Relaxed structures from a DFT study of the reaction Ge2H6(g) → GeH3* + GeH3* (dissociative adsorption) at the two atoms of one dimer (bare Si and bare Si) on otherwise H-covered Si(001)-2×1, with one Ge atom in the nearest like top site that isn't bonded to the site

They can include metastable forms and reference structures, such as a clean host or a free molecule. Learned potentials proposed many of the starting structures, and made any amorphous part.

A slab (GeH46Si111), relaxed in r2SCAN+rVV10 with the first 64 atoms held:
158
Lattice="15.3748 0 0 0 15.3748 0 0 0 27.5" pbc="T T F"
H 1.922 0.789 6
H 5.766 0.789 6
H 9.609 0.789 6
H 13.453 0.789 6
H 1.922 3.055 6
H 5.766 3.055 6
H 9.609 3.055 6
H 13.453 3.055 6
H 1.922 4.633 6
H 5.766 4.633 6
H 9.609 4.633 6
H 13.453 4.633 6
H 1.922 6.899 6
H 5.766 6.899 6
H 9.609 6.899 6
H 13.453 6.899 6
H 1.922 8.476 6
H 5.766 8.476 6
H 9.609 8.476 6
H 13.453 8.476 6
H 1.922 10.742 6
H 5.766 10.742 6
H 9.609 10.742 6
H 13.453 10.742 6
H 1.922 12.32 6
H 5.766 12.32 6
H 9.609 12.32 6
H 13.453 12.32 6
H 1.922 14.586 6
H 5.766 14.586 6
H 9.609 14.586 6
H 13.453 14.586 6
Si 1.922 1.922 6.968
Si 5.766 1.922 6.968
Si 9.609 1.922 6.968
Si 13.453 1.922 6.968
Si 1.922 5.766 6.968
Si 5.766 5.766 6.968
Si 9.609 5.766 6.968
Si 13.453 5.766 6.968
Si 1.922 9.609 6.968
Si 5.766 9.609 6.968
Si 9.609 9.609 6.968
Si 13.453 9.609 6.968
Si 1.922 13.453 6.968
Si 5.766 13.453 6.968
Si 9.609 13.453 6.968
Si 13.453 13.453 6.968
Si 0 1.922 8.327
Si 3.844 1.922 8.327
Si 7.687 1.922 8.327
Si 11.531 1.922 8.327
Si 0 5.766 8.327
Si 3.844 5.766 8.327
Si 7.687 5.766 8.327
Si 11.531 5.766 8.327
Si 0 9.609 8.327
Si 3.844 9.609 8.327
Si 7.687 9.609 8.327
Si 11.531 9.609 8.327
Si 0 13.453 8.327
Si 3.844 13.453 8.327
Si 7.687 13.453 8.327
Si 11.531 13.453 8.327
Si 3.874 0 9.682
Si 7.654 0 9.684
Si 11.562 0 9.684
Si 15.34 0 9.685
Si 3.882 3.845 9.688
Si 7.654 3.844 9.683
Si 11.569 3.841 9.679
Si 15.345 3.844 9.684
Si 3.877 7.688 9.685
Si 7.651 7.687 9.687
Si 11.555 7.688 9.688
Si 15.342 7.688 9.685
Si 3.881 11.53 9.686
Si 7.654 11.531 9.682
Si 11.572 11.533 9.677
Si 15.345 11.531 9.684
Si 9.615 3.832 10.945
Si 9.617 11.542 10.939
Si 1.92 0 10.958
Si 9.609 0 10.959
Si 1.924 3.844 10.959
Si 1.922 7.688 10.959
Si 9.602 7.687 10.971
Si 1.925 11.53 10.959
Si 5.761 -0.001 11.121
Si 13.45 -0.001 11.127
Si 5.771 3.85 11.136
Si 13.454 3.84 11.125
Si 5.762 7.689 11.132
Si 13.447 7.688 11.123
Si 5.769 11.525 11.133
Si 13.455 11.534 11.124
Si 1.92 1.922 12.274
Si 9.604 1.921 12.274
Si 9.578 5.749 12.274
Si 1.923 5.766 12.275
Si 1.923 9.609 12.275
Si 9.578 9.628 12.269
Si 1.92 13.453 12.274
Si 9.606 13.451 12.269
Si 5.76 1.918 12.523
Si 13.449 1.921 12.531
Si 5.774 5.773 12.544
Si 13.458 5.767 12.523
Si 5.775 9.605 12.543
Si 13.459 9.61 12.524
Si 5.762 13.453 12.523
Si 13.45 13.452 12.532
Si 0.107 1.921 13.768
Si 3.732 1.922 13.767
Si 7.787 1.901 13.76
Si 11.416 1.919 13.77
Si 11.429 5.718 13.767
Si 0.111 5.765 13.771
Si 3.734 5.768 13.77
Si 7.8 5.836 13.799
Si 0.111 9.61 13.771
Si 3.735 9.607 13.77
Si 7.804 9.569 13.8
Si 11.426 9.659 13.764
Si 7.791 13.446 13.759
Si 0.108 13.453 13.768
Si 3.733 13.453 13.767
Si 11.414 13.452 13.768
Si 10.454 7.689 14.535
Si 0.717 0 14.988
Si 3.125 0 14.987
Si 0.717 3.842 14.988
Si 3.126 3.845 14.988
Si 10.804 3.824 15.011
Ge 8.36 3.852 15.022
Si 0.717 7.688 14.99
Si 3.126 7.688 14.993
Si 0.718 11.533 14.989
Si 3.126 11.53 14.988
Si 8.368 11.524 14.987
Si 10.773 11.55 15.003
Si 8.395 15.362 14.981
Si 10.803 15.372 14.988
Si 8.252 7.699 15.198
H 0.18 -0.001 16.381
H 3.66 0 16.381
H 0.18 3.843 16.381
H 3.659 3.842 16.382
H 11.368 3.845 16.391
H 0.176 7.687 16.382
H 3.657 7.688 16.387
H 0.181 11.532 16.382
H 3.66 11.534 16.382
H 7.845 11.549 16.385
H 11.327 11.531 16.388
H 7.857 15.364 16.374
H 11.339 15.37 16.381
H 7.828 3.824 16.462

A slab (Ge3H52Si111), relaxed in r2SCAN+rVV10 with the first 64 atoms held:
166
Lattice="15.3748 0 0 0 15.3748 0 0 0 27.5" pbc="T T F"
H 1.922 0.789 6
H 5.766 0.789 6
H 9.609 0.789 6
H 13.453 0.789 6
H 1.922 3.055 6
H 5.766 3.055 6
H 9.609 3.055 6
H 13.453 3.055 6
H 1.922 4.633 6
H 5.766 4.633 6
H 9.609 4.633 6
H 13.453 4.633 6
H 1.922 6.899 6
H 5.766 6.899 6
H 9.609 6.899 6
H 13.453 6.899 6
H 1.922 8.476 6
H 5.766 8.476 6
H 9.609 8.476 6
H 13.453 8.476 6
H 1.922 10.742 6
H 5.766 10.742 6
H 9.609 10.742 6
H 13.453 10.742 6
H 1.922 12.32 6
H 5.766 12.32 6
H 9.609 12.32 6
H 13.453 12.32 6
H 1.922 14.586 6
H 5.766 14.586 6
H 9.609 14.586 6
H 13.453 14.586 6
Si 1.922 1.922 6.968
Si 5.766 1.922 6.968
Si 9.609 1.922 6.968
Si 13.453 1.922 6.968
Si 1.922 5.766 6.968
Si 5.766 5.766 6.968
Si 9.609 5.766 6.968
Si 13.453 5.766 6.968
Si 1.922 9.609 6.968
Si 5.766 9.609 6.968
Si 9.609 9.609 6.968
Si 13.453 9.609 6.968
Si 1.922 13.453 6.968
Si 5.766 13.453 6.968
Si 9.609 13.453 6.968
Si 13.453 13.453 6.968
Si 0 1.922 8.327
Si 3.844 1.922 8.327
Si 7.687 1.922 8.327
Si 11.531 1.922 8.327
Si 0 5.766 8.327
Si 3.844 5.766 8.327
Si 7.687 5.766 8.327
Si 11.531 5.766 8.327
Si 0 9.609 8.327
Si 3.844 9.609 8.327
Si 7.687 9.609 8.327
Si 11.531 9.609 8.327
Si 0 13.453 8.327
Si 3.844 13.453 8.327
Si 7.687 13.453 8.327
Si 11.531 13.453 8.327
Si 3.879 0 9.685
Si 7.657 0 9.685
Si 11.564 0 9.682
Si 15.343 0.001 9.681
Si 3.877 3.844 9.685
Si 7.653 3.842 9.681
Si 11.566 3.841 9.681
Si 15.338 3.845 9.686
Si 3.876 7.689 9.685
Si 7.661 7.688 9.686
Si 11.568 7.689 9.683
Si 15.342 7.688 9.684
Si 3.875 11.53 9.686
Si 7.65 11.532 9.682
Si 11.561 11.53 9.684
Si 15.336 11.529 9.686
Si 9.609 3.831 10.947
Si 1.922 0.003 10.956
Si 1.921 3.846 10.958
Si 1.923 7.69 10.96
Si 9.616 7.686 10.961
Si 1.918 11.532 10.958
Si 9.602 11.531 10.954
Si 9.612 15.373 10.96
Si 5.768 -0.001 11.128
Si 13.455 0.002 11.118
Si 5.768 3.843 11.128
Si 13.449 3.85 11.131
Si 5.769 7.692 11.124
Si 13.456 7.687 11.126
Si 5.765 11.531 11.129
Si 13.446 11.524 11.131
Si 1.922 1.924 12.274
Si 9.614 1.919 12.276
Si 1.921 5.768 12.276
Si 9.654 5.752 12.259
Si 1.918 9.612 12.278
Si 9.64 9.611 12.278
Si 9.613 13.449 12.271
Si 1.918 13.456 12.27
Si 5.768 1.922 12.532
Si 13.454 1.92 12.521
Si 5.766 5.774 12.524
Si 13.434 5.772 12.535
Si 5.763 9.607 12.536
Si 13.428 9.602 12.535
Si 5.768 13.45 12.533
Si 13.449 13.456 12.516
Si 7.818 5.755 13.727
Si 0.108 1.925 13.765
Si 3.735 1.924 13.769
Si 7.801 1.902 13.768
Si 11.43 1.924 13.767
Si 0.1 5.767 13.761
Si 3.736 5.769 13.771
Si 11.417 5.844 13.801
Si 11.412 9.529 13.806
Si 0.092 9.609 13.758
Si 3.729 9.618 13.781
Si 7.803 9.635 13.773
Si 7.804 13.445 13.769
Si 11.427 13.447 13.762
Si 0.101 13.459 13.758
Si 3.73 13.459 13.764
Si 8.729 7.684 14.694
Si 0.713 0.002 14.984
Si 3.121 0.003 14.987
Si 0.713 3.849 14.984
Si 3.123 3.846 14.987
Ge 8.445 3.842 15.02
Si 10.89 3.869 14.978
Si 0.696 7.69 14.982
Si 3.1 7.689 14.98
Si 0.693 11.534 14.975
Si 3.096 11.546 14.984
Si 8.455 11.539 14.991
Si 10.86 11.506 14.972
Si 8.415 15.363 14.99
Si 10.823 15.371 14.983
Si 11.027 7.684 15.278
H 0.178 0 16.378
H 3.657 -0.001 16.381
H 0.182 3.846 16.38
H 3.659 3.849 16.383
H 11.408 3.843 16.378
H 7.866 3.879 16.445
H 5.975 6.32 16.374
H 8.075 7.643 16.372
H 0.174 7.689 16.38
H 3.612 7.682 16.386
H 0.164 11.538 16.372
H 7.92 11.534 16.386
H 11.371 11.536 16.376
H 3.6 11.573 16.389
H 7.878 15.365 16.383
H 11.357 15.368 16.378
H 5.555 10.063 16.454
Ge 6.799 7.244 17.259
Ge 5.807 9.366 17.779
H 7.44 6.471 18.406
H 4.503 9.158 18.533
H 6.791 10.162 18.623

A slab (Ge3H52Si111), relaxed in r2SCAN+rVV10 with the first 64 atoms held:
166
Lattice="15.3748 0 0 0 15.3748 0 0 0 27.5" pbc="T T F"
H 1.922 0.789 6
H 5.766 0.789 6
H 9.609 0.789 6
H 13.453 0.789 6
H 1.922 3.055 6
H 5.766 3.055 6
H 9.609 3.055 6
H 13.453 3.055 6
H 1.922 4.633 6
H 5.766 4.633 6
H 9.609 4.633 6
H 13.453 4.633 6
H 1.922 6.899 6
H 5.766 6.899 6
H 9.609 6.899 6
H 13.453 6.899 6
H 1.922 8.476 6
H 5.766 8.476 6
H 9.609 8.476 6
H 13.453 8.476 6
H 1.922 10.742 6
H 5.766 10.742 6
H 9.609 10.742 6
H 13.453 10.742 6
H 1.922 12.32 6
H 5.766 12.32 6
H 9.609 12.32 6
H 13.453 12.32 6
H 1.922 14.586 6
H 5.766 14.586 6
H 9.609 14.586 6
H 13.453 14.586 6
Si 1.922 1.922 6.968
Si 5.766 1.922 6.968
Si 9.609 1.922 6.968
Si 13.453 1.922 6.968
Si 1.922 5.766 6.968
Si 5.766 5.766 6.968
Si 9.609 5.766 6.968
Si 13.453 5.766 6.968
Si 1.922 9.609 6.968
Si 5.766 9.609 6.968
Si 9.609 9.609 6.968
Si 13.453 9.609 6.968
Si 1.922 13.453 6.968
Si 5.766 13.453 6.968
Si 9.609 13.453 6.968
Si 13.453 13.453 6.968
Si 0 1.922 8.327
Si 3.844 1.922 8.327
Si 7.687 1.922 8.327
Si 11.531 1.922 8.327
Si 0 5.766 8.327
Si 3.844 5.766 8.327
Si 7.687 5.766 8.327
Si 11.531 5.766 8.327
Si 0 9.609 8.327
Si 3.844 9.609 8.327
Si 7.687 9.609 8.327
Si 11.531 9.609 8.327
Si 0 13.453 8.327
Si 3.844 13.453 8.327
Si 7.687 13.453 8.327
Si 11.531 13.453 8.327
Si 3.878 0 9.685
Si 7.657 0 9.685
Si 11.564 0 9.682
Si 15.343 0.001 9.681
Si 3.877 3.844 9.685
Si 7.653 3.842 9.681
Si 11.566 3.841 9.681
Si 15.338 3.845 9.687
Si 3.876 7.689 9.685
Si 7.661 7.688 9.686
Si 11.569 7.689 9.683
Si 15.342 7.688 9.684
Si 3.874 11.53 9.686
Si 7.65 11.532 9.682
Si 11.561 11.531 9.684
Si 15.336 11.529 9.687
Si 9.609 3.83 10.947
Si 1.922 0.003 10.956
Si 1.921 3.846 10.958
Si 1.923 7.69 10.96
Si 9.616 7.686 10.96
Si 1.919 11.532 10.958
Si 9.603 11.531 10.954
Si 9.612 15.372 10.96
Si 5.768 -0.001 11.128
Si 13.455 0.001 11.119
Si 5.767 3.843 11.128
Si 13.449 3.85 11.131
Si 5.768 7.692 11.123
Si 13.456 7.687 11.126
Si 5.764 11.53 11.129
Si 13.446 11.524 11.131
Si 1.922 1.925 12.274
Si 9.614 1.919 12.276
Si 1.921 5.768 12.276
Si 9.655 5.751 12.257
Si 1.918 9.612 12.279
Si 9.64 9.611 12.277
Si 9.613 13.449 12.272
Si 1.918 13.456 12.27
Si 5.767 1.922 12.532
Si 13.453 1.92 12.521
Si 5.766 5.774 12.524
Si 13.434 5.772 12.535
Si 5.763 9.607 12.536
Si 13.428 9.602 12.536
Si 5.768 13.45 12.533
Si 13.449 13.456 12.517
Si 7.819 5.754 13.725
Si 0.108 1.925 13.765
Si 3.735 1.925 13.769
Si 7.801 1.901 13.767
Si 11.43 1.924 13.767
Si 0.1 5.767 13.761
Si 3.736 5.769 13.772
Si 11.417 5.844 13.801
Si 11.411 9.528 13.806
Si 0.092 9.61 13.759
Si 3.73 9.618 13.782
Si 7.803 9.635 13.771
Si 7.804 13.445 13.769
Si 11.427 13.446 13.763
Si 0.101 13.459 13.759
Si 3.73 13.459 13.764
Si 8.728 7.684 14.694
Si 0.713 0.002 14.984
Si 3.121 0.003 14.987
Si 0.713 3.849 14.984
Si 3.123 3.846 14.988
Ge 8.444 3.842 15.019
Si 10.889 3.869 14.978
Si 0.695 7.69 14.981
Si 3.099 7.69 14.981
Si 0.694 11.534 14.976
Si 3.097 11.546 14.984
Si 8.454 11.538 14.991
Si 10.859 11.506 14.973
Si 8.414 15.362 14.989
Si 10.823 15.371 14.983
Si 11.026 7.683 15.278
H 5.957 6.353 16.304
H 0.178 0 16.378
H 3.657 -0.001 16.381
H 0.182 3.847 16.38
H 3.659 3.849 16.383
H 11.408 3.844 16.378
H 7.865 3.88 16.444
H 0.175 7.689 16.38
H 3.607 7.682 16.387
H 8.069 7.657 16.366
H 0.167 11.536 16.373
H 7.917 11.532 16.386
H 11.37 11.535 16.376
H 3.602 11.571 16.389
H 7.877 15.365 16.383
H 11.356 15.368 16.378
H 5.548 10.082 16.522
Ge 6.784 7.233 17.23
Ge 5.808 9.343 17.823
H 7.41 6.41 18.35
H 4.509 9.119 18.581
H 6.803 10.107 18.684

A slab (Ge3H52Si111), relaxed in r2SCAN+rVV10 with the first 64 atoms held:
166
Lattice="15.3748 0 0 0 15.3748 0 0 0 27.5" pbc="T T F"
H 1.922 0.789 6
H 5.766 0.789 6
H 9.609 0.789 6
H 13.453 0.789 6
H 1.922 3.055 6
H 5.766 3.055 6
H 9.609 3.055 6
H 13.453 3.055 6
H 1.922 4.633 6
H 5.766 4.633 6
H 9.609 4.633 6
H 13.453 4.633 6
H 1.922 6.899 6
H 5.766 6.899 6
H 9.609 6.899 6
H 13.453 6.899 6
H 1.922 8.476 6
H 5.766 8.476 6
H 9.609 8.476 6
H 13.453 8.476 6
H 1.922 10.742 6
H 5.766 10.742 6
H 9.609 10.742 6
H 13.453 10.742 6
H 1.922 12.32 6
H 5.766 12.32 6
H 9.609 12.32 6
H 13.453 12.32 6
H 1.922 14.586 6
H 5.766 14.586 6
H 9.609 14.586 6
H 13.453 14.586 6
Si 1.922 1.922 6.968
Si 5.766 1.922 6.968
Si 9.609 1.922 6.968
Si 13.453 1.922 6.968
Si 1.922 5.766 6.968
Si 5.766 5.766 6.968
Si 9.609 5.766 6.968
Si 13.453 5.766 6.968
Si 1.922 9.609 6.968
Si 5.766 9.609 6.968
Si 9.609 9.609 6.968
Si 13.453 9.609 6.968
Si 1.922 13.453 6.968
Si 5.766 13.453 6.968
Si 9.609 13.453 6.968
Si 13.453 13.453 6.968
Si 0 1.922 8.327
Si 3.844 1.922 8.327
Si 7.687 1.922 8.327
Si 11.531 1.922 8.327
Si 0 5.766 8.327
Si 3.844 5.766 8.327
Si 7.687 5.766 8.327
Si 11.531 5.766 8.327
Si 0 9.609 8.327
Si 3.844 9.609 8.327
Si 7.687 9.609 8.327
Si 11.531 9.609 8.327
Si 0 13.453 8.327
Si 3.844 13.453 8.327
Si 7.687 13.453 8.327
Si 11.531 13.453 8.327
Si 3.873 -0.001 9.681
Si 7.654 0 9.684
Si 11.564 -0.001 9.683
Si 15.341 0 9.685
Si 3.882 3.845 9.688
Si 7.653 3.844 9.684
Si 11.568 3.841 9.678
Si 15.346 3.843 9.684
Si 3.877 7.687 9.686
Si 7.651 7.687 9.689
Si 11.554 7.687 9.689
Si 15.342 7.687 9.685
Si 3.88 11.53 9.686
Si 7.653 11.531 9.682
Si 11.571 11.534 9.675
Si 15.347 11.532 9.683
Si 9.615 3.833 10.946
Si 9.617 11.543 10.938
Si 1.921 0 10.959
Si 9.61 -0.001 10.957
Si 1.925 3.845 10.96
Si 1.922 7.687 10.961
Si 9.601 7.686 10.975
Si 1.925 11.531 10.959
Si 5.76 -0.001 11.12
Si 13.45 -0.001 11.127
Si 13.454 3.838 11.122
Si 5.77 3.852 11.138
Si 5.761 7.688 11.135
Si 13.447 7.687 11.123
Si 5.768 11.525 11.133
Si 13.456 11.538 11.12
Si 1.92 1.922 12.275
Si 9.606 1.92 12.27
Si 9.578 5.747 12.28
Si 1.925 5.765 12.279
Si 1.923 9.609 12.275
Si 9.58 9.63 12.268
Si 1.921 13.453 12.275
Si 9.607 13.451 12.268
Si 5.758 1.918 12.522
Si 13.45 1.921 12.531
Si 13.459 5.762 12.519
Si 5.771 9.605 12.545
Si 13.461 9.614 12.517
Si 5.761 13.453 12.523
Si 13.45 13.452 12.531
Si 5.771 5.774 12.551
Si 0.107 1.921 13.768
Si 3.732 1.923 13.77
Si 7.788 1.899 13.75
Si 11.416 1.919 13.769
Si 11.434 5.71 13.766
Si 0.108 5.761 13.767
Si 3.733 5.768 13.781
Si 7.798 5.83 13.806
Si 0.108 9.613 13.766
Si 3.732 9.606 13.774
Si 7.802 9.579 13.795
Si 11.433 9.668 13.758
Si 7.791 13.448 13.757
Si 0.108 13.453 13.768
Si 3.733 13.452 13.768
Si 11.414 13.453 13.768
Si 10.484 7.692 14.526
Si 0.716 0 14.988
Si 3.125 0 14.988
Si 0.716 3.841 14.99
Si 3.124 3.843 14.994
Ge 8.358 3.84 15.021
Si 10.803 3.82 15.015
Si 0.7 7.688 14.983
Si 3.105 7.689 14.993
Si 0.717 11.533 14.989
Si 3.125 11.531 14.99
Si 8.368 11.53 14.986
Si 10.773 11.552 15.004
Si 8.395 15.364 14.979
Si 10.802 15.373 14.987
Si 8.284 7.708 15.166
H 0.18 -0.001 16.381
H 3.659 -0.001 16.382
H 0.175 3.843 16.382
H 3.656 3.837 16.39
H 11.371 3.838 16.394
H 0.16 7.689 16.375
H 3.607 7.697 16.396
H 0.178 11.53 16.382
H 3.657 11.534 16.385
H 11.324 11.526 16.39
H 7.843 11.56 16.383
H 7.854 15.368 16.37
H 11.338 15.372 16.381
H 7.816 3.777 16.456
H 5.921 5.862 16.591
H 5.85 8.094 17.658
H 9.294 5.561 17.789
Ge 6.159 6.62 17.896
Ge 8.404 6.363 18.731
H 5.159 6.085 18.924
H 9.042 7.732 18.94
H 8.368 5.641 20.079

A slab (Ge3H52Si111), relaxed in r2SCAN+rVV10 with the first 64 atoms held:
166
Lattice="15.3748 0 0 0 15.3748 0 0 0 27.5" pbc="T T F"
H 1.922 0.789 6
H 5.766 0.789 6
H 9.609 0.789 6
H 13.453 0.789 6
H 1.922 3.055 6
H 5.766 3.055 6
H 9.609 3.055 6
H 13.453 3.055 6
H 1.922 4.633 6
H 5.766 4.633 6
H 9.609 4.633 6
H 13.453 4.633 6
H 1.922 6.899 6
H 5.766 6.899 6
H 9.609 6.899 6
H 13.453 6.899 6
H 1.922 8.476 6
H 5.766 8.476 6
H 9.609 8.476 6
H 13.453 8.476 6
H 1.922 10.742 6
H 5.766 10.742 6
H 9.609 10.742 6
H 13.453 10.742 6
H 1.922 12.32 6
H 5.766 12.32 6
H 9.609 12.32 6
H 13.453 12.32 6
H 1.922 14.586 6
H 5.766 14.586 6
H 9.609 14.586 6
H 13.453 14.586 6
Si 1.922 1.922 6.968
Si 5.766 1.922 6.968
Si 9.609 1.922 6.968
Si 13.453 1.922 6.968
Si 1.922 5.766 6.968
Si 5.766 5.766 6.968
Si 9.609 5.766 6.968
Si 13.453 5.766 6.968
Si 1.922 9.609 6.968
Si 5.766 9.609 6.968
Si 9.609 9.609 6.968
Si 13.453 9.609 6.968
Si 1.922 13.453 6.968
Si 5.766 13.453 6.968
Si 9.609 13.453 6.968
Si 13.453 13.453 6.968
Si 0 1.922 8.327
Si 3.844 1.922 8.327
Si 7.687 1.922 8.327
Si 11.531 1.922 8.327
Si 0 5.766 8.327
Si 3.844 5.766 8.327
Si 7.687 5.766 8.327
Si 11.531 5.766 8.327
Si 0 9.609 8.327
Si 3.844 9.609 8.327
Si 7.687 9.609 8.327
Si 11.531 9.609 8.327
Si 0 13.453 8.327
Si 3.844 13.453 8.327
Si 7.687 13.453 8.327
Si 11.531 13.453 8.327
Si 3.876 -0.001 9.684
Si 7.655 0 9.685
Si 11.564 -0.001 9.684
Si 15.342 0 9.684
Si 3.876 3.844 9.685
Si 7.653 3.843 9.683
Si 11.562 3.843 9.685
Si 15.341 3.844 9.684
Si 3.876 7.687 9.684
Si 7.655 7.688 9.684
Si 11.565 7.687 9.683
Si 15.343 7.688 9.684
Si 3.876 11.531 9.684
Si 7.654 11.531 9.683
Si 11.566 11.532 9.682
Si 15.342 11.531 9.684
Si 1.922 0 10.959
Si 9.611 0 10.959
Si 1.92 3.844 10.959
Si 9.605 3.841 10.958
Si 1.922 7.687 10.96
Si 9.611 7.687 10.958
Si 1.922 11.53 10.959
Si 9.612 11.534 10.953
Si 5.765 -0.001 11.125
Si 13.454 -0.001 11.125
Si 5.766 3.844 11.128
Si 13.451 3.843 11.126
Si 5.765 7.688 11.125
Si 13.454 7.688 11.124
Si 5.765 11.531 11.125
Si 13.453 11.531 11.126
Si 1.921 1.922 12.275
Si 9.608 1.921 12.277
Si 1.919 5.765 12.276
Si 9.604 5.763 12.272
Si 1.924 9.609 12.276
Si 9.614 9.613 12.267
Si 1.922 13.453 12.274
Si 9.61 13.452 12.273
Si 5.763 1.92 12.528
Si 13.453 1.92 12.527
Si 5.762 5.768 12.528
Si 13.452 5.768 12.526
Si 5.766 9.61 12.526
Si 13.454 9.609 12.528
Si 5.765 13.452 12.527
Si 13.453 13.452 12.528
Si 0.108 1.921 13.768
Si 3.733 1.922 13.769
Si 7.794 1.901 13.764
Si 11.424 1.919 13.77
Si 0.106 5.766 13.77
Si 3.733 5.765 13.769
Si 7.793 5.788 13.763
Si 11.418 5.767 13.759
Si 0.11 9.61 13.768
Si 3.737 9.609 13.771
Si 7.803 9.616 13.755
Si 11.422 9.609 13.765
Si 7.797 13.447 13.766
Si 0.109 13.453 13.768
Si 3.734 13.453 13.768
Si 11.421 13.451 13.767
Si 0.717 0 14.988
Si 3.125 -0.001 14.988
Si 0.715 3.844 14.988
Si 3.125 3.844 14.988
Ge 8.401 3.844 15.025
Si 10.847 3.846 14.993
Si 0.719 7.688 14.986
Si 3.124 7.687 14.986
Si 8.403 7.703 14.987
Si 10.813 7.686 14.987
Si 0.718 11.531 14.988
Si 3.127 11.531 14.989
Si 8.406 11.529 14.986
Si 10.814 11.53 14.989
Si 8.404 15.364 14.988
Si 10.812 15.371 14.989
H 0.182 -0.001 16.381
H 3.661 0 16.382
H 0.18 3.843 16.382
H 3.661 3.845 16.382
H 11.396 3.849 16.381
H 0.199 7.691 16.384
H 3.644 7.684 16.385
H 0.182 11.53 16.382
H 3.662 11.532 16.383
H 7.865 11.525 16.378
H 11.35 11.537 16.382
H 7.866 15.366 16.381
H 11.348 15.37 16.382
H 7.848 3.835 16.457
H 13.15 7.248 17.177
Ge 11.67 7.625 17.2
Ge 7.543 7.764 17.198
H 6.067 8.158 17.174
H 7.671 6.405 17.881
H 11.523 8.978 17.891
H 10.923 6.579 18.026
H 8.301 8.794 18.033

A slab (Ge3H52Si111), relaxed in r2SCAN+rVV10 with the first 64 atoms held:
166
Lattice="15.3748 0 0 0 15.3748 0 0 0 27.5" pbc="T T F"
H 1.922 0.789 6
H 5.766 0.789 6
H 9.609 0.789 6
H 13.453 0.789 6
H 1.922 3.055 6
H 5.766 3.055 6
H 9.609 3.055 6
H 13.453 3.055 6
H 1.922 4.633 6
H 5.766 4.633 6
H 9.609 4.633 6
H 13.453 4.633 6
H 1.922 6.899 6
H 5.766 6.899 6
H 9.609 6.899 6
H 13.453 6.899 6
H 1.922 8.476 6
H 5.766 8.476 6
H 9.609 8.476 6
H 13.453 8.476 6
H 1.922 10.742 6
H 5.766 10.742 6
H 9.609 10.742 6
H 13.453 10.742 6
H 1.922 12.32 6
H 5.766 12.32 6
H 9.609 12.32 6
H 13.453 12.32 6
H 1.922 14.586 6
H 5.766 14.586 6
H 9.609 14.586 6
H 13.453 14.586 6
Si 1.922 1.922 6.968
Si 5.766 1.922 6.968
Si 9.609 1.922 6.968
Si 13.453 1.922 6.968
Si 1.922 5.766 6.968
Si 5.766 5.766 6.968
Si 9.609 5.766 6.968
Si 13.453 5.766 6.968
Si 1.922 9.609 6.968
Si 5.766 9.609 6.968
Si 9.609 9.609 6.968
Si 13.453 9.609 6.968
Si 1.922 13.453 6.968
Si 5.766 13.453 6.968
Si 9.609 13.453 6.968
Si 13.453 13.453 6.968
Si 0 1.922 8.327
Si 3.844 1.922 8.327
Si 7.687 1.922 8.327
Si 11.531 1.922 8.327
Si 0 5.766 8.327
Si 3.844 5.766 8.327
Si 7.687 5.766 8.327
Si 11.531 5.766 8.327
Si 0 9.609 8.327
Si 3.844 9.609 8.327
Si 7.687 9.609 8.327
Si 11.531 9.609 8.327
Si 0 13.453 8.327
Si 3.844 13.453 8.327
Si 7.687 13.453 8.327
Si 11.531 13.453 8.327
Si 3.875 -0.001 9.68
Si 7.656 0 9.683
Si 11.563 0 9.684
Si 15.34 -0.001 9.685
Si 3.883 3.845 9.687
Si 7.659 3.844 9.685
Si 11.566 3.843 9.685
Si 15.343 3.844 9.687
Si 3.876 7.687 9.684
Si 7.651 7.686 9.683
Si 11.559 7.687 9.685
Si 15.342 7.687 9.685
Si 3.879 11.53 9.686
Si 7.651 11.533 9.679
Si 11.566 11.532 9.68
Si 15.342 11.531 9.685
Si 9.608 11.544 10.942
Si 9.61 0.003 10.96
Si 1.925 3.843 10.958
Si 9.615 3.843 10.96
Si 1.921 7.685 10.96
Si 9.605 7.688 10.96
Si 1.922 11.528 10.958
Si 1.922 15.371 10.956
Si 13.45 -0.001 11.128
Si 13.452 3.844 11.131
Si 5.774 3.85 11.132
Si 5.762 7.69 11.125
Si 13.45 7.685 11.124
Si 5.768 11.525 11.129
Si 13.452 11.531 11.127
Si 5.764 15.371 11.118
Si 1.925 1.918 12.27
Si 9.605 1.923 12.277
Si 1.925 5.763 12.279
Si 9.579 5.767 12.282
Si 1.922 9.607 12.276
Si 9.563 9.624 12.254
Si 1.92 13.45 12.274
Si 9.604 13.454 12.271
Si 5.767 1.916 12.516
Si 13.45 1.921 12.533
Si 5.788 5.776 12.534
Si 13.455 5.771 12.536
Si 5.783 9.606 12.535
Si 13.451 9.603 12.526
Si 5.764 13.452 12.521
Si 13.448 13.451 12.532
Si 11.396 9.64 13.729
Si 0.113 1.915 13.763
Si 3.741 1.915 13.759
Si 7.787 1.905 13.761
Si 11.417 1.921 13.774
Si 11.417 5.747 13.777
Si 0.114 5.758 13.782
Si 3.751 5.765 13.759
Si 7.802 5.872 13.801
Si 7.802 9.54 13.796
Si 0.107 9.606 13.773
Si 3.744 9.608 13.761
Si 3.735 13.449 13.765
Si 7.79 13.443 13.763
Si 0.107 13.45 13.768
Si 11.413 13.451 13.77
Si 10.485 7.704 14.696
Si 0.746 3.827 14.982
Si 3.15 3.84 14.975
Si 10.794 3.835 14.999
Ge 8.349 3.871 15.005
Si 0.747 7.685 14.981
Si 3.152 7.685 14.982
Si 0.721 11.529 14.988
Si 3.13 11.526 14.985
Si 8.365 11.507 14.97
Si 10.771 11.532 14.98
Si 0.722 15.371 14.986
Si 3.13 15.372 14.984
Si 8.392 15.363 14.983
Si 10.801 15.372 14.99
Si 8.185 7.705 15.274
H 13.251 9.045 16.328
H 0.186 0.001 16.381
H 3.664 -0.001 16.378
H 0.242 3.801 16.388
H 3.677 3.838 16.372
H 11.336 3.841 16.39
H 0.236 7.693 16.387
H 3.672 7.687 16.381
H 11.138 7.742 16.373
H 0.184 11.527 16.383
H 3.661 11.528 16.381
H 7.853 11.53 16.374
H 11.327 11.498 16.368
H 7.857 15.367 16.377
H 11.336 15.37 16.385
H 7.829 3.838 16.451
H 13.676 5.313 16.48
Ge 12.427 8.147 17.24
Ge 13.408 6.028 17.793
H 11.806 8.949 18.377
H 12.417 5.244 18.639
H 14.703 6.252 18.557
